Relaxed structures from a DFT study of these cases:
- Br in place of one Mo atom 0.6 Å below the Si-terminated Mo3Si(110) surface
- Br in place of one Mo atom 1.5 Å below the Si-terminated Mo3Si(110) surface
- Br in place of one Mo atom 2.4 Å below the Si-terminated Mo3Si(110) surface
- Br in place of one Mo atom 4.1 Å below the Si-terminated Mo3Si(110) surface

They can include metastable forms, forms that only their symmetry keeps from distorting, and reference structures, such as a clean host or a free molecule. Many lattices were held, and may come from another functional. Learned potentials proposed many of the starting structures, and made any amorphous part.

A slab (1 Br, 35 Mo and 16 Si atoms), relaxed in rev-vdW-DF2 with the first 16 atoms held:
52
Lattice="8.4742 0 0 -2.8247 7.9895 0 0 0 23.9" pbc="T T F"
Si 0 0 5.5
Si 4.237 0 5.5
Si -1.412 3.995 5.5
Si 2.825 3.995 5.5
Mo 6.356 1.498 6.365
Mo 0.706 2.497 6.365
Mo 0.706 5.493 6.365
Mo 3.531 6.491 6.365
Mo 2.119 0 7.23
Mo 3.531 1.997 7.23
Mo 4.943 3.995 7.23
Mo -2.119 5.992 7.23
Mo 7.768 0.499 8.095
Mo -0.706 3.495 8.095
Mo 2.119 4.494 8.095
Mo 2.119 7.49 8.095
Si 1.413 2.003 8.927
Si 5.648 1.998 8.949
Si -0.002 5.993 8.926
Si 4.232 5.989 8.928
Mo 3.512 0.515 9.83
Mo 3.552 3.48 9.838
Mo 6.334 4.506 9.83
Mo -2.108 7.483 9.838
Mo -0.698 1.991 10.657
Mo 0.701 4.001 10.657
Mo 2.111 5.995 10.657
Mo 3.54 7.984 10.657
Mo -0.705 6.491 11.55
Mo 2.11 1.5 11.551
Mo 4.987 2.466 11.608
Mo 4.939 5.5 11.551
Si 4.234 0.024 12.402
Si 8.467 0.005 12.441
Si 2.832 3.989 12.395
Si 7.038 3.99 12.402
Mo 0.801 5.426 13.22
Mo 6.462 1.422 13.338
Mo 0.59 2.544 13.255
Mo 3.447 6.584 13.255
Mo 3.517 2.012 14.118
Mo 4.924 4.001 14.119
Mo -2.107 5.973 14.098
Mo -0.684 7.983 14.097
Mo -0.833 3.549 15.039
Mo 2.217 4.424 15.035
Mo 2.025 7.589 15.039
Si 1.314 2.151 15.592
Si 0.168 5.872 15.613
Si 4.06 6.03 15.592
Si 5.69 1.967 15.665
Br -2.191 7.554 16.39

A slab (1 Br, 35 Mo and 16 Si atoms), relaxed in rev-vdW-DF2 with the first 16 atoms held:
52
Lattice="8.4742 0 0 -2.8247 7.9895 0 0 0 23.9" pbc="T T F"
Si 0 0 5.5
Si 4.237 0 5.5
Si -1.412 3.995 5.5
Si 2.825 3.995 5.5
Mo 6.356 1.498 6.365
Mo 0.706 2.497 6.365
Mo 0.706 5.493 6.365
Mo 3.531 6.491 6.365
Mo 2.119 0 7.23
Mo 3.531 1.997 7.23
Mo 4.943 3.995 7.23
Mo -2.119 5.992 7.23
Mo 7.768 0.499 8.095
Mo -0.706 3.495 8.095
Mo 2.119 4.494 8.095
Mo 2.119 7.49 8.095
Si 1.414 2.004 8.929
Si 5.648 1.998 8.946
Si 0 5.993 8.928
Si 4.232 5.991 8.928
Mo 3.515 0.515 9.834
Mo 3.555 3.48 9.836
Mo 6.339 4.504 9.835
Mo -2.105 7.483 9.835
Mo 6.358 0.002 10.661
Mo -0.705 1.997 10.661
Mo 0.708 3.996 10.656
Mo 2.117 5.993 10.659
Mo 2.101 1.512 11.54
Mo 4.933 5.507 11.539
Mo -0.697 6.492 11.534
Mo 4.987 2.464 11.612
Si 4.231 0.02 12.407
Si 8.464 0.013 12.423
Si 2.827 4 12.399
Si 7.046 3.988 12.407
Mo 0.781 5.414 13.248
Mo 3.446 6.573 13.247
Mo 0.604 2.551 13.259
Mo 6.485 1.432 13.358
Mo 3.502 2.021 14.1
Mo 4.916 4.013 14.105
Mo -2.08 5.986 14.095
Mo -0.699 7.955 14.096
Mo 2.212 4.438 15.039
Mo 2.041 7.553 15.047
Mo -0.85 3.599 15.082
Si 5.576 1.973 15.62
Si 1.349 2.066 15.585
Si 0.09 5.938 15.64
Si 4.151 6.07 15.595
Br 6.772 2.828 17.541

A slab (1 Br, 35 Mo and 16 Si atoms), relaxed in rev-vdW-DF2 with the first 16 atoms held:
52
Lattice="8.4742 0 0 -2.8247 7.9895 0 0 0 23.9" pbc="T T F"
Si 0 0 5.5
Si 4.237 0 5.5
Si -1.412 3.995 5.5
Si 2.825 3.995 5.5
Mo 6.356 1.498 6.365
Mo 0.706 2.497 6.365
Mo 0.706 5.493 6.365
Mo 3.531 6.491 6.365
Mo 2.119 0 7.23
Mo 3.531 1.997 7.23
Mo 4.943 3.995 7.23
Mo -2.119 5.992 7.23
Mo 7.768 0.499 8.095
Mo -0.706 3.495 8.095
Mo 2.119 4.494 8.095
Mo 2.119 7.49 8.095
Si 1.412 1.999 8.93
Si 5.653 1.999 8.93
Si 0.004 5.984 8.938
Si 4.239 5.988 8.938
Mo 3.518 0.504 9.833
Mo 3.544 3.488 9.829
Mo 6.344 4.501 9.84
Mo -2.1 7.478 9.831
Mo 6.359 0.001 10.656
Mo -0.703 1.996 10.668
Mo 0.707 3.987 10.689
Mo 2.12 5.993 10.677
Mo 2.114 1.502 11.535
Mo 4.945 2.485 11.542
Mo -0.718 6.478 11.549
Mo 4.951 5.513 11.563
Si 4.204 0.031 12.43
Si 2.917 4 12.449
Si 6.992 4 12.494
Si -2.805 7.954 12.46
Mo 6.433 1.439 13.234
Mo 0.645 2.541 13.234
Mo 0.803 5.423 13.229
Mo 3.446 6.575 13.24
Mo 3.603 2.118 14.111
Mo -0.736 7.936 14.076
Mo 6.25 5.841 14.229
Mo 2.229 4.428 15.02
Mo 2.027 7.615 15.045
Mo 7.79 0.48 15.068
Mo -0.696 3.528 15.073
Si 1.41 1.981 15.597
Si 5.728 1.971 15.589
Si 0.178 5.993 15.586
Si 4.024 6.128 15.647
Br 6.275 4.983 16.869

A slab (1 Br, 35 Mo and 16 Si atoms), relaxed in rev-vdW-DF2 with the first 16 atoms held:
52
Lattice="8.4742 0 0 -2.8247 7.9895 0 0 0 23.9" pbc="T T F"
Si 0 0 5.5
Si 4.237 0 5.5
Si -1.412 3.995 5.5
Si 2.825 3.995 5.5
Mo 6.356 1.498 6.365
Mo 0.706 2.497 6.365
Mo 0.706 5.493 6.365
Mo 3.531 6.491 6.365
Mo 2.119 0 7.23
Mo 3.531 1.997 7.23
Mo 4.943 3.995 7.23
Mo -2.119 5.992 7.23
Mo 7.768 0.499 8.095
Mo -0.706 3.495 8.095
Mo 2.119 4.494 8.095
Mo 2.119 7.49 8.095
Si 1.407 2.001 8.933
Si 5.652 1.999 8.932
Si 0.005 5.989 8.931
Si 4.234 5.993 8.933
Mo 3.514 0.512 9.835
Mo 3.546 3.487 9.834
Mo 6.341 4.506 9.827
Mo -2.098 7.482 9.83
Mo 6.354 0 10.664
Mo 7.764 1.996 10.683
Mo 0.711 3.994 10.685
Mo 2.116 5.993 10.671
Mo 2.113 1.515 11.541
Mo 4.943 2.476 11.545
Mo 4.943 5.507 11.543
Mo -0.707 6.486 11.54
Si 4.22 0.021 12.45
Si 6.991 3.981 12.442
Si -2.808 7.969 12.439
Si 2.914 4.006 12.464
Mo 0.636 2.57 13.245
Mo 0.77 5.42 13.244
Mo 3.452 6.572 13.238
Mo 6.423 1.451 13.278
Mo 2.128 0.008 14.064
Mo 3.617 2.1 14.105
Mo 6.305 5.847 14.107
Mo 7.852 0.41 15.018
Mo -0.811 3.64 15.046
Mo 2.168 4.456 15.022
Mo 2.089 7.493 15.106
Si 1.391 2.019 15.595
Si 0.032 6.018 15.611
Si 4.181 6.011 15.608
Si 5.718 1.815 15.687
Br 6.351 3.367 17.432

A slab (1 Br, 35 Mo and 16 Si atoms), relaxed in rev-vdW-DF2 with the first 16 atoms held:
52
Lattice="8.4742 0 0 -2.8247 7.9895 0 0 0 23.9" pbc="T T F"
Si 0 0 5.5
Si 4.237 0 5.5
Si -1.412 3.995 5.5
Si 2.825 3.995 5.5
Mo 6.356 1.498 6.365
Mo 0.706 2.497 6.365
Mo 0.706 5.493 6.365
Mo 3.531 6.491 6.365
Mo 2.119 0 7.23
Mo 3.531 1.997 7.23
Mo 4.943 3.995 7.23
Mo -2.119 5.992 7.23
Mo 7.768 0.499 8.095
Mo -0.706 3.495 8.095
Mo 2.119 4.494 8.095
Mo 2.119 7.49 8.095
Si 1.412 2.004 8.93
Si 5.655 2.001 8.935
Si 0.001 5.986 8.929
Si 4.231 5.988 8.935
Mo 3.517 0.51 9.828
Mo 3.55 3.487 9.834
Mo 6.337 4.503 9.834
Mo -2.104 7.479 9.828
Mo 6.356 0 10.659
Mo -0.699 1.994 10.673
Mo 0.706 3.995 10.685
Mo 2.111 5.996 10.673
Mo 2.142 1.509 11.543
Mo -0.73 6.48 11.542
Mo 4.958 2.488 11.553
Mo 4.928 5.502 11.553
Si 4.22 0.03 12.432
Si -2.807 7.96 12.432
Si 2.903 4.016 12.467
Si 6.983 3.974 12.467
Mo 0.661 2.565 13.24
Mo 0.751 5.424 13.24
Mo 6.464 1.428 13.259
Mo 3.422 6.561 13.258
Mo 2.119 0 14.052
Mo 3.668 2.135 14.102
Mo 6.219 5.857 14.1
Mo 7.989 0.455 15.055
Mo -0.666 3.466 15.055
Mo 2.076 4.523 15.056
Mo 1.896 7.533 15.055
Si 1.496 2.02 15.605
Si -0.086 5.969 15.606
Si 5.886 1.635 15.687
Si 4 6.353 15.687
Br 4.944 3.994 15.849

A slab (1 Br, 35 Mo and 16 Si atoms), relaxed in rev-vdW-DF2 with the first 16 atoms held:
52
Lattice="8.4742 0 0 -2.8247 7.9895 0 0 0 23.9" pbc="T T F"
Si 0 0 5.5
Si 4.237 0 5.5
Si -1.412 3.995 5.5
Si 2.825 3.995 5.5
Mo 6.356 1.498 6.365
Mo 0.706 2.497 6.365
Mo 0.706 5.493 6.365
Mo 3.531 6.491 6.365
Mo 2.119 0 7.23
Mo 3.531 1.997 7.23
Mo 4.943 3.995 7.23
Mo -2.119 5.992 7.23
Mo 7.768 0.499 8.095
Mo -0.706 3.495 8.095
Mo 2.119 4.494 8.095
Mo 2.119 7.49 8.095
Si 1.414 2.011 8.934
Si 5.635 2.009 8.946
Si -0.006 5.997 8.927
Si 4.226 5.985 8.936
Mo 3.511 0.508 9.821
Mo 6.34 4.512 9.826
Mo -2.12 7.491 9.818
Mo 3.577 3.464 9.899
Mo 6.324 0.014 10.656
Mo 7.742 2.02 10.654
Mo 0.695 4.013 10.652
Mo 2.099 5.995 10.656
Mo 2.105 1.5 11.535
Mo 4.928 5.511 11.539
Mo 5.011 2.447 11.646
Mo -0.746 6.514 11.552
Si 4.251 0.049 12.414
Si 8.318 0.113 12.401
Si 2.822 4.004 12.401
Si 7.002 3.963 12.416
Mo 0.615 2.592 13.23
Mo 0.729 5.469 13.205
Mo 3.412 6.522 13.269
Mo 6.302 6.039 14.039
Mo 2.061 0.047 14.06
Mo 3.44 2.043 14.059
Mo 4.887 4.062 14.109
Mo 7.915 0.431 14.87
Mo -0.743 3.588 14.987
Mo 1.97 7.504 14.978
Mo 2.132 4.482 15.069
Si 1.3 2.055 15.647
Si 0.005 5.972 15.589
Br 5.786 1.866 15.724
Si 4.168 6.17 15.708
Si 3.914 4.027 16.711

A slab (1 Br, 35 Mo and 16 Si atoms), relaxed in rev-vdW-DF2 with the first 16 atoms held:
52
Lattice="8.4742 0 0 -2.8247 7.9895 0 0 0 23.9" pbc="T T F"
Si 0 0 5.5
Si 4.237 0 5.5
Si -1.412 3.995 5.5
Si 2.825 3.995 5.5
Mo 6.356 1.498 6.365
Mo 0.706 2.497 6.365
Mo 0.706 5.493 6.365
Mo 3.531 6.491 6.365
Mo 2.119 0 7.23
Mo 3.531 1.997 7.23
Mo 4.943 3.995 7.23
Mo -2.119 5.992 7.23
Mo 7.768 0.499 8.095
Mo -0.706 3.495 8.095
Mo 2.119 4.494 8.095
Mo 2.119 7.49 8.095
Si 1.413 2.012 8.933
Si 5.63 2.011 8.947
Si -0.004 5.994 8.923
Si 4.226 5.984 8.936
Mo 3.505 0.508 9.822
Mo 6.339 4.515 9.827
Mo -2.117 7.487 9.816
Mo 3.578 3.463 9.897
Mo 6.33 0.017 10.649
Mo 7.742 2.019 10.651
Mo 0.695 4.012 10.659
Mo 2.099 5.997 10.657
Mo 2.09 1.501 11.525
Mo 4.935 5.513 11.538
Mo -0.744 6.518 11.545
Mo 5.028 2.438 11.643
Si 4.25 0.048 12.416
Si 8.33 0.101 12.398
Si 2.799 4.018 12.389
Si 7.016 3.967 12.436
Mo 0.725 5.487 13.222
Mo 0.602 2.579 13.258
Mo 3.416 6.577 13.259
Mo 3.45 2.029 13.991
Mo 4.858 4.06 14.033
Mo 2.053 0.031 14.063
Mo 6.296 6.024 14.082
Mo 7.865 0.449 14.879
Mo 2.106 4.517 15.041
Mo 2.056 7.569 15.038
Mo -0.779 3.529 15.055
Si 1.392 2.065 15.639
Si 0.02 5.984 15.611
Si 4.165 6.05 15.639
Si 3.795 3.113 16.311
Br 6.428 1.58 16.691

A slab (1 Br, 35 Mo and 16 Si atoms), relaxed in rev-vdW-DF2 with the first 16 atoms held:
52
Lattice="8.4742 0 0 -2.8247 7.9895 0 0 0 23.9" pbc="T T F"
Si 0 0 5.5
Si 4.237 0 5.5
Si -1.412 3.995 5.5
Si 2.825 3.995 5.5
Mo 6.356 1.498 6.365
Mo 0.706 2.497 6.365
Mo 0.706 5.493 6.365
Mo 3.531 6.491 6.365
Mo 2.119 0 7.23
Mo 3.531 1.997 7.23
Mo 4.943 3.995 7.23
Mo -2.119 5.992 7.23
Mo 7.768 0.499 8.095
Mo -0.706 3.495 8.095
Mo 2.119 4.494 8.095
Mo 2.119 7.49 8.095
Si 1.42 2.008 8.933
Si 5.628 2.013 8.942
Si 0.013 5.983 8.911
Si 4.229 5.981 8.933
Mo 3.5 0.521 9.84
Mo 6.325 4.516 9.84
Mo -2.083 7.465 9.78
Mo 3.561 3.474 9.886
Mo 6.332 0.009 10.616
Mo 7.751 2.017 10.616
Mo 0.703 4 10.666
Mo 2.112 5.993 10.666
Mo -0.642 6.446 11.508
Mo 2.067 1.537 11.57
Mo 4.98 2.471 11.632
Mo 4.889 5.529 11.569
Si -2.597 7.828 12.249
Si 4.117 0.015 12.427
Si 2.792 4.017 12.416
Si 7.007 4.103 12.427
Br 6.762 1.211 13.148
Mo 0.544 2.623 13.313
Mo 0.767 5.449 13.314
Mo 3.358 6.602 13.313
Mo 2.033 0.055 14.135
Mo 3.405 2.088 14.137
Mo 4.815 4.083 14.137
Mo 6.275 6.054 14.135
Mo -0.843 3.669 15.101
Mo 1.909 7.561 15.101
Mo 7.77 0.497 15.243
Mo 2.143 4.476 15.183
Si 5.66 1.99 15.538
Si 1.235 2.093 15.712
Si -0.005 5.995 15.675
Si 4.087 6.126 15.712

A slab (1 Br, 35 Mo and 16 Si atoms), relaxed in rev-vdW-DF2 with the first 16 atoms held:
52
Lattice="8.4742 0 0 -2.8247 7.9895 0 0 0 23.9" pbc="T T F"
Si 0 0 5.5
Si 4.237 0 5.5
Si -1.412 3.995 5.5
Si 2.825 3.995 5.5
Mo 6.356 1.498 6.365
Mo 0.706 2.497 6.365
Mo 0.706 5.493 6.365
Mo 3.531 6.491 6.365
Mo 2.119 0 7.23
Mo 3.531 1.997 7.23
Mo 4.943 3.995 7.23
Mo -2.119 5.992 7.23
Mo 7.768 0.499 8.095
Mo -0.706 3.495 8.095
Mo 2.119 4.494 8.095
Mo 2.119 7.49 8.095
Si 5.645 1.955 8.825
Si 1.415 2.03 8.946
Si 0.018 6.005 8.932
Si 4.213 5.986 8.941
Mo 3.484 0.542 9.82
Mo 6.354 4.597 9.795
Mo -2.096 7.499 9.823
Mo 3.54 3.482 9.9
Mo -0.69 1.99 10.653
Mo 0.671 4.03 10.698
Mo 2.096 6.024 10.685
Mo 3.545 7.979 10.656
Br 5.346 2.937 11.481
Mo 2.084 1.554 11.557
Mo 4.926 5.579 11.586
Mo -0.691 6.596 11.567
Si -0.025 0.071 12.431
Si 4.235 0.14 12.411
Si 2.768 4.038 12.473
Si -1.199 4.28 12.611
Mo 6.376 1.49 13.258
Mo 0.604 2.619 13.303
Mo 0.844 5.59 13.332
Mo 3.43 6.624 13.3
Mo 2.099 0.086 14.131
Mo 3.461 2.096 14.209
Mo 4.862 4.124 14.218
Mo -2.159 6.108 14.165
Mo 7.784 0.56 15.089
Mo -0.776 3.639 15.121
Mo 2.031 7.644 15.121
Mo 2.152 4.539 15.16
Si 5.687 2.069 15.635
Si 1.312 2.118 15.693
Si 0.034 6.054 15.696
Si 4.135 6.151 15.701

A slab (1 Br, 35 Mo and 16 Si atoms), relaxed in rev-vdW-DF2 with the first 16 atoms held:
52
Lattice="8.4742 0 0 -2.8247 7.9895 0 0 0 23.9" pbc="T T F"
Si 0 0 5.5
Si 4.237 0 5.5
Si -1.412 3.995 5.5
Si 2.825 3.995 5.5
Mo 6.356 1.498 6.365
Mo 0.706 2.497 6.365
Mo 0.706 5.493 6.365
Mo 3.531 6.491 6.365
Mo 2.119 0 7.23
Mo 3.531 1.997 7.23
Mo 4.943 3.995 7.23
Mo -2.119 5.992 7.23
Mo 7.768 0.499 8.095
Mo -0.706 3.495 8.095
Mo 2.119 4.494 8.095
Mo 2.119 7.49 8.095
Si 1.415 2.026 8.933
Si 0 5.992 8.916
Si 4.211 5.979 8.933
Si 5.648 1.998 8.956
Mo 3.474 0.499 9.812
Mo 3.591 3.453 9.838
Mo 6.338 4.548 9.812
Mo -2.112 7.486 9.801
Mo -0.684 1.983 10.664
Mo 0.668 4.024 10.662
Mo 2.078 6.019 10.662
Mo 3.552 7.973 10.664
Mo 2.07 1.516 11.535
Mo 4.911 5.532 11.535
Mo -0.749 6.523 11.535
Br 4.663 2.705 11.915
Si 8.438 0.025 12.41
Si -1.363 4.075 12.42
Si 1.355 7.921 12.419
Si 2.569 4.174 12.527
Mo 6.39 1.473 13.208
Mo 0.582 2.581 13.276
Mo 0.673 5.518 13.344
Mo 3.411 6.581 13.276
Mo 2.041 0.052 14.121
Mo 6.282 6.048 14.121
Mo 3.433 2.043 14.152
Mo 4.867 4.074 14.155
Mo 7.77 0.5 15.064
Mo -0.829 3.593 15.083
Mo 1.986 7.575 15.083
Mo 2.082 4.521 15.164
Si 5.655 1.994 15.594
Si 1.276 2.09 15.667
Si -0.033 6.016 15.713
Si 4.104 6.092 15.668
